Relaxed surfaces of W2SeS3As3Si3 (P-6)

Miller indices refer to the conventional cell with roughly a = 6.4 Å, c = 14.7 Å. A slab's termination, or an adsorbate's site, needn't be the most stable one. Unless it was free, the lattice is the bulk crystal's, which may come from another functional.

A (0001) slab (6 As, 6 S, 2 Se, 6 Si and 4 W atoms), relaxed in r2SCAN+rVV10 with the first 10 atoms held:
24
Lattice="6.3722 0 0 -3.1861 5.5185 0 0 0 26.0433" pbc="T T F"
Si 4.247 0 10.798
Si 1.063 1.84 10.798
Si -2.124 3.678 10.798
As -1.06 1.837 11.874
As 2.125 3.682 11.874
As -1.065 5.518 11.874
Se 0 0 15.264
S 3.196 0.002 15.411
S 1.59 2.75 15.411
S 4.773 2.767 15.411
As 2.123 0 7.37
As -1.062 1.839 7.37
As 2.124 3.68 7.37
Si 4.247 0 8.446
Si 1.063 1.84 8.446
Si -2.124 3.678 8.446
W 3.186 1.839 16.97
W -0.005 1.864 16.969
W -1.569 4.59 16.969
W 1.574 4.582 16.969
S 3.19 0.002 18.528
S 1.593 2.755 18.528
S 4.775 2.762 18.528
Se 0 0 18.668

A (0001) slab (6 As, 6 S, 2 Se, 6 Si and 4 W atoms), relaxed in r2SCAN+rVV10:
24
Lattice="6.3722 0 0 -3.1861 5.5185 0 0 0 27.081" pbc="T T F"
Si 4.246 0.001 7.692
Si 1.064 1.84 7.692
Si 4.248 3.677 7.692
As -1.061 1.838 8.723
As 2.124 3.681 8.723
As -1.064 5.518 8.723
Se 0 0 11.832
S 3.194 0.001 11.983
S 1.59 2.752 11.983
S 4.774 2.765 11.983
W 3.186 1.839 13.54
W -0.009 1.862 13.54
W -1.569 4.595 13.54
W 1.578 4.58 13.54
S 3.194 0.001 15.098
S 1.59 2.752 15.098
S 4.774 2.765 15.098
Se 0 0 15.249
As -1.061 1.838 18.358
As 2.124 3.681 18.358
As -1.064 5.518 18.358
Si 4.246 0.001 19.389
Si 1.064 1.84 19.389
Si 4.248 3.677 19.389

A (10-12) slab (18 As, 18 S, 6 Se, 18 Si and 12 W atoms), relaxed in r2SCAN+rVV10 with the first 27 atoms held:
72
Lattice="6.3722 0 0 0 18.3769 0 0 0 28.0655" pbc="T T F"
S 1.59 5.526 11.796
S 4.773 5.536 11.782
As 2.121 1.046 11.871
As 2.126 13.611 12.108
Si 1.062 17.457 12.696
Si 4.249 14.473 12.752
As 5.311 18.32 13.339
W 6.365 6.239 13.44
W 3.186 6.224 13.459
As 5.307 12.507 13.578
S 1.59 8.017 13.667
S 4.773 8.027 13.654
Se 0 3.757 13.906
S 3.196 3.875 13.993
Si 1.061 13.368 14.223
Si 4.249 16.354 14.165
As 2.126 17.212 14.814
As 2.125 11.404 15.046
Si 1.061 15.249 15.636
W 1.618 4.563 15.67
W 4.761 4.556 15.68
Si 4.248 12.262 15.695
S 3.196 6.366 15.864
Se 0 6.482 15.954
S 1.587 2.221 16.195
S 4.776 2.211 16.208
As 5.307 16.108 16.283
S 1.518 8.888 7.399
As 5.142 17.129 7.612
As 1.977 1.245 7.69
S 4.741 10.641 7.831
Si 4.074 0.664 8.499
Si 0.905 17.587 8.532
W 3.082 9.595 9.028
W 6.362 9.546 9.071
As 2.121 15.663 9.144
S 1.517 11.344 9.226
Se 3.196 7.126 9.448
S 6.37 7.214 9.569
Si 4.227 16.616 9.782
Si 0.893 1.048 9.871
As 5.14 2.08 10.063
As 5.317 14.642 10.635
Si 4.232 0.147 11.186
W 4.799 7.897 11.245
W 1.581 7.867 11.276
Si 1.048 15.551 11.278
S 0.006 9.694 11.442
Se 3.194 9.839 11.513
As 5.317 10.252 16.431
Si 4.24 14.157 17.116
Si 1.036 11.144 17.175
As 2.121 15.034 17.757
W 0.002 2.908 17.862
W 3.184 2.871 17.882
S 1.62 4.684 18.076
S 4.752 4.68 18.084
S 0.019 0.532 18.238
As 1.961 9.194 18.258
Si 4.094 10.216 18.443
Se 3.193 0.338 18.476
Si 1.041 13.043 18.587
As 5.308 13.985 19.248
Si 0.889 10.592 19.836
Si 4.091 12.042 19.802
W 1.378 1.23 20.012
W 5.012 1.23 20.003
S 0.008 3.125 20.258
Se 3.195 2.935 20.479
As 5.163 10.003 20.632
As 1.961 12.493 20.742
S 0.005 0.037 21.49

A (10-13) slab (18 As, 18 S, 6 Se, 18 Si and 12 W atoms), relaxed in r2SCAN+rVV10 with the first 26 atoms held:
72
Lattice="6.3722 0 0 3.1861 22.1355 0 0 0 25.8524" pbc="T T F"
Si 4.249 19.353 11.033
As 5.307 2.244 11.156
As 5.307 17.262 11.45
Si 4.248 0.153 11.573
W 1.618 9.061 11.918
W 4.761 9.052 11.926
S 4.776 6.649 11.975
S 1.587 6.661 11.964
Si 7.433 17.977 12.255
As 2.125 0.871 12.375
S 3.196 10.789 12.467
Se 6.372 10.885 12.578
As 8.497 15.889 12.669
Si 4.249 20.915 12.793
Si 4.248 16.6 13.477
As 8.498 21.627 13.599
Se 3.186 4.495 13.691
W 3.179 7.02 13.729
W 6.372 7.002 13.745
S 6.382 4.593 13.8
As 5.312 14.509 13.894
Si 7.433 19.539 14.014
S 1.587 8.729 14.295
S 4.776 8.717 14.306
Si 7.435 15.226 14.696
As 5.307 20.252 14.819
As 5.71 2.836 7.012
S 6.366 13.64 6.99
Si 4.111 1.073 7.258
Si 1.68 1.716 7.513
As 8.423 21.123 7.687
Se 3.175 15.033 7.826
S 1.628 10.831 8.246
S 4.73 10.831 8.24
W 4.591 13.128 8.418
W 8.136 13.128 8.427
Si 4.056 22.005 8.667
As 5.279 19.987 8.993
Si 4.328 2.463 9.051
As 2.098 3.375 9.21
Si 7.405 20.7 9.794
Se 6.372 8.657 10.016
S 3.191 8.734 10.128
W 3.184 11.151 10.104
W 6.363 11.186 10.05
As 8.489 18.62 10.243
Si 1.043 1.488 10.372
S 4.776 12.935 10.675
S 7.951 12.922 10.688
Si 4.228 18.171 15.26
As 1.982 13.128 15.362
S 1.572 2.422 15.552
W 1.567 4.908 15.585
W 4.805 4.906 15.578
S 4.775 2.448 15.676
Si 4.13 14.024 15.856
S 6.368 6.638 16.134
As 8.476 18.91 16.062
Se 3.192 6.723 16.243
Si 7.486 16.771 16.472
Si 3.721 15.934 17.021
W 3.053 2.872 17.329
W 6.487 2.866 17.337
As 5.334 17.591 17.309
As 5.146 12.619 17.476
Si 7.906 13.458 17.69
S 4.776 4.445 18.003
S 1.577 4.572 18.049
As 8.309 15.695 18.491
S 3.053 1.204 18.702
Se 6.508 1.09 18.783
As 3.283 12.344 18.931

A (10-13) slab (18 As, 18 S, 6 Se, 18 Si and 12 W atoms), relaxed in r2SCAN+rVV10 with the first 26 atoms held:
72
Lattice="6.3722 0 0 3.1861 22.1355 0 0 0 25.8524" pbc="T T F"
Si 4.249 19.353 11.033
As 5.307 2.244 11.156
As 5.307 17.262 11.45
Si 4.248 0.153 11.573
W 1.618 9.061 11.918
W 4.761 9.052 11.926
S 4.776 6.649 11.975
S 1.587 6.661 11.964
Si 7.433 17.977 12.255
As 2.125 0.871 12.375
S 3.196 10.789 12.467
Se 6.372 10.885 12.578
As 8.497 15.889 12.669
Si 4.249 20.915 12.793
Si 4.248 16.6 13.477
As 8.498 21.627 13.599
Se 3.186 4.495 13.691
W 3.179 7.02 13.729
W 6.372 7.002 13.745
S 6.382 4.593 13.8
As 5.312 14.509 13.894
Si 7.433 19.539 14.014
S 1.587 8.729 14.295
S 4.776 8.717 14.306
Si 7.435 15.226 14.696
As 5.307 20.252 14.819
As 5.701 2.834 7.006
S 6.366 13.662 7.01
Si 4.107 1.069 7.26
Si 1.676 1.712 7.516
Se 3.175 15.021 7.745
As 8.422 21.119 7.689
S 1.626 10.832 8.243
S 4.732 10.832 8.237
W 4.573 13.126 8.414
W 8.153 13.127 8.424
Si 4.053 22 8.673
As 5.279 19.983 8.993
Si 4.325 2.465 9.051
As 2.096 3.376 9.212
Si 7.404 20.699 9.796
Se 6.372 8.658 10.016
W 6.363 11.186 10.049
S 3.191 8.73 10.128
W 3.184 11.146 10.104
As 8.489 18.618 10.243
Si 1.042 1.486 10.373
S 4.77 12.935 10.671
S 7.956 12.923 10.682
Si 4.228 18.175 15.255
As 1.981 13.126 15.365
S 1.572 2.42 15.552
W 1.566 4.909 15.584
W 4.806 4.904 15.579
S 4.776 2.443 15.676
Si 4.124 14.036 15.85
S 6.367 6.638 16.134
As 8.476 18.911 16.061
Se 3.192 6.721 16.243
Si 7.475 16.773 16.474
Si 3.727 15.932 17.034
W 3.056 2.874 17.326
W 6.484 2.863 17.337
As 5.331 17.604 17.309
As 5.144 12.679 17.503
Si 7.917 13.462 17.698
S 4.777 4.442 18.007
S 1.576 4.571 18.049
As 8.31 15.701 18.496
S 3.093 1.219 18.694
Se 6.464 1.096 18.777
As 3.286 12.373 18.96

A (11-25) slab (30 As, 30 S, 10 Se, 30 Si and 20 W atoms), relaxed in r2SCAN+rVV10 with the first 36 atoms held:
120
Lattice="11.037 0 0 5.5185 21.672 0 0 0 25.6731" pbc="T T F"
As 5.518 7.291 11.613
As 9.2 7.288 11.616
As 12.874 7.287 11.616
S 8.285 12.423 11.69
S 13.787 12.421 11.692
W 7.358 14.646 11.76
W 12.901 14.651 11.755
S 8.269 16.876 11.823
S 13.804 16.878 11.82
Si 1.84 4.997 12.265
Si 5.519 4.999 12.264
Si 9.196 4.998 12.265
As 7.356 21.221 12.626
As 11.036 21.225 12.622
As 14.719 21.222 12.625
Si 3.678 1.061 12.695
Si 7.359 1.06 12.696
Si 11.037 1.062 12.694
Se 5.518 11.148 12.667
S 11.039 11.241 12.781
W 4.58 13.488 12.828
W 10.111 13.457 12.857
S 5.52 15.695 12.911
Se 11.037 15.802 13.013
As 3.682 4.946 13.776
As 7.356 4.945 13.777
As 11.036 4.949 13.773
S 2.767 10.081 13.85
S 8.269 10.079 13.853
W 7.382 12.309 13.915
W 12.876 12.304 13.92
S 8.285 14.536 13.981
S 13.787 14.534 13.983
Si 3.678 2.656 14.425
Si 7.359 2.655 14.425
Si 11.037 2.657 14.424
S 5.239 19.395 6.666
S 8.272 17.131 7.286
Se 11.043 19.76 7.284
S 13.852 17.149 7.382
Si 2.848 7.708 7.482
Si 6.527 7.719 7.59
Si 10.215 7.718 7.677
W 7.135 19.057 7.843
As 1.55 4.118 8.242
As 5.215 4.129 8.24
As 8.89 4.116 8.249
Se 5.497 15.845 8.34
S 11.039 16.084 8.389
Si 3.338 5.602 8.462
Si 7.018 5.587 8.476
Si 10.702 5.56 8.482
As 4.665 8.891 8.547
W 9.948 18.246 8.545
As 8.333 8.918 8.603
As 12.084 8.882 8.55
W 4.627 18.173 8.594
S 8.292 14.75 9.528
S 13.786 14.793 9.53
W 7.393 16.96 9.611
W 12.919 17.03 9.564
S 13.922 19.269 9.626
S 8.278 19.398 9.801
Si 3.711 7.219 10.089
Si 7.381 7.209 10.117
Si 11.051 7.182 10.111
As 3.587 1.871 10.464
As 7.261 1.862 10.462
As 10.944 1.868 10.463
Si 1.728 3.379 10.533
Si 5.41 3.382 10.529
Si 9.08 3.371 10.536
Se 11.03 13.528 10.495
S 5.515 13.592 10.612
W 10.097 15.874 10.648
W 4.59 15.812 10.704
S 11.062 18.128 10.68
Se 5.577 18.159 10.914
Si 11.014 20.422 14.844
Si 14.693 20.43 14.85
S 5.507 8.914 14.877
Si 7.334 20.427 14.85
Se 11.035 8.7 15.001
W 4.584 11.134 15.01
W 10.1 11.101 15.01
S 11.031 13.321 15.087
As 5.494 18.942 15.091
As 9.173 18.935 15.091
As 12.856 18.936 15.092
Se 5.519 13.47 15.172
As 1.837 2.659 15.94
As 5.516 2.652 15.937
As 9.196 2.657 15.938
S 8.175 7.635 15.948
S 2.862 7.71 15.995
W 7.34 9.976 16.037
W 12.995 9.89 16.101
S 8.294 12.181 16.14
S 13.783 12.165 16.153
Si 1.826 0.365 16.568
Si 5.504 0.358 16.565
Si 9.184 0.364 16.571
W 4.705 8.816 17.079
S 5.552 11.039 17.229
W 9.821 8.705 17.263
Se 11.062 10.923 17.411
Si 5.5 19.295 17.481
Si 9.179 19.29 17.481
Si 12.858 19.293 17.481
W 7.112 7.948 17.953
As 9.183 21.645 18.023
As 12.859 21.647 18.025
As 16.542 21.648 18.026
Se 5.16 6.581 18.145
S 2.961 9.783 18.297
S 10.759 7.281 18.531
S 8.153 9.925 18.479
As 7.337 18.192 18.463
As 11.019 18.193 18.465
As 14.698 18.196 18.466

A (11-25) slab (30 As, 30 S, 10 Se, 30 Si and 20 W atoms), relaxed in r2SCAN+rVV10 with the first 36 atoms held:
120
Lattice="11.037 0 0 5.5185 21.672 0 0 0 25.6731" pbc="T T F"
As 5.518 7.291 11.613
As 9.2 7.288 11.616
As 12.874 7.287 11.616
S 8.285 12.423 11.69
S 13.787 12.421 11.692
W 7.358 14.646 11.76
W 12.901 14.651 11.755
S 8.269 16.876 11.823
S 13.804 16.878 11.82
Si 1.84 4.997 12.265
Si 5.519 4.999 12.264
Si 9.196 4.998 12.265
As 7.356 21.221 12.626
As 11.036 21.225 12.622
As 14.719 21.222 12.625
Si 3.678 1.061 12.695
Si 7.359 1.06 12.696
Si 11.037 1.062 12.694
Se 5.518 11.148 12.667
S 11.039 11.241 12.781
W 4.58 13.488 12.828
W 10.111 13.457 12.857
S 5.52 15.695 12.911
Se 11.037 15.802 13.013
As 3.682 4.946 13.776
As 7.356 4.945 13.777
As 11.036 4.949 13.773
S 2.767 10.081 13.85
S 8.269 10.079 13.853
W 7.382 12.309 13.915
W 12.876 12.304 13.92
S 8.285 14.536 13.981
S 13.787 14.534 13.983
Si 3.678 2.656 14.425
Si 7.359 2.655 14.425
Si 11.037 2.657 14.424
S 5.232 19.415 6.674
S 8.269 17.131 7.286
Se 11.031 19.765 7.277
S 13.853 17.152 7.382
Si 2.867 7.722 7.596
Si 6.545 7.721 7.583
Si 10.225 7.72 7.6
W 7.132 19.059 7.84
As 1.544 4.124 8.245
As 5.223 4.124 8.242
As 8.898 4.123 8.245
Se 5.497 15.846 8.339
S 11.04 16.086 8.388
Si 3.345 5.584 8.474
Si 7.022 5.587 8.475
Si 10.701 5.58 8.474
W 9.948 18.245 8.542
As 4.703 8.908 8.564
As 8.376 8.909 8.567
As 12.058 8.907 8.569
W 4.631 18.173 8.594
S 8.292 14.752 9.528
S 13.787 14.794 9.531
W 7.392 16.961 9.612
W 12.921 17.032 9.563
S 13.922 19.269 9.626
S 8.274 19.395 9.799
Si 3.698 7.209 10.106
Si 7.382 7.211 10.105
Si 11.059 7.202 10.107
As 3.587 1.87 10.463
As 7.264 1.861 10.46
As 10.944 1.868 10.462
Si 1.728 3.378 10.535
Si 5.412 3.379 10.532
Si 9.082 3.375 10.535
Se 11.03 13.529 10.495
S 5.515 13.593 10.612
W 10.097 15.875 10.647
W 4.591 15.813 10.704
S 11.061 18.13 10.677
Se 5.575 18.16 10.915
Si 11.015 20.424 14.846
S 5.508 8.913 14.878
Si 7.335 20.428 14.852
Si 14.693 20.432 14.851
Se 11.034 8.696 15.001
W 4.584 11.134 15.009
W 10.1 11.099 15.01
S 11.031 13.32 15.087
As 5.495 18.942 15.088
As 9.175 18.936 15.088
As 12.857 18.937 15.088
Se 5.519 13.47 15.172
As 1.837 2.661 15.941
As 5.516 2.656 15.938
As 9.196 2.66 15.939
S 8.165 7.634 15.949
S 2.865 7.709 15.995
W 7.34 9.981 16.037
W 12.997 9.886 16.102
S 8.296 12.184 16.14
S 13.781 12.163 16.153
Si 1.827 0.367 16.568
Si 5.505 0.361 16.566
Si 9.183 0.366 16.572
W 4.714 8.817 17.08
S 5.549 11.043 17.23
W 9.818 8.698 17.26
Se 11.06 10.916 17.411
Si 5.501 19.302 17.479
Si 9.18 19.299 17.479
Si 12.858 19.3 17.479
W 7.103 7.946 17.956
As 9.184 21.651 18.025
As 12.86 21.651 18.027
As 16.543 21.653 18.028
Se 5.134 6.609 18.212
S 2.957 9.783 18.294
As 7.34 18.191 18.432
As 11.019 18.192 18.434
As 14.699 18.193 18.434
S 10.748 7.269 18.529
S 8.15 9.92 18.472
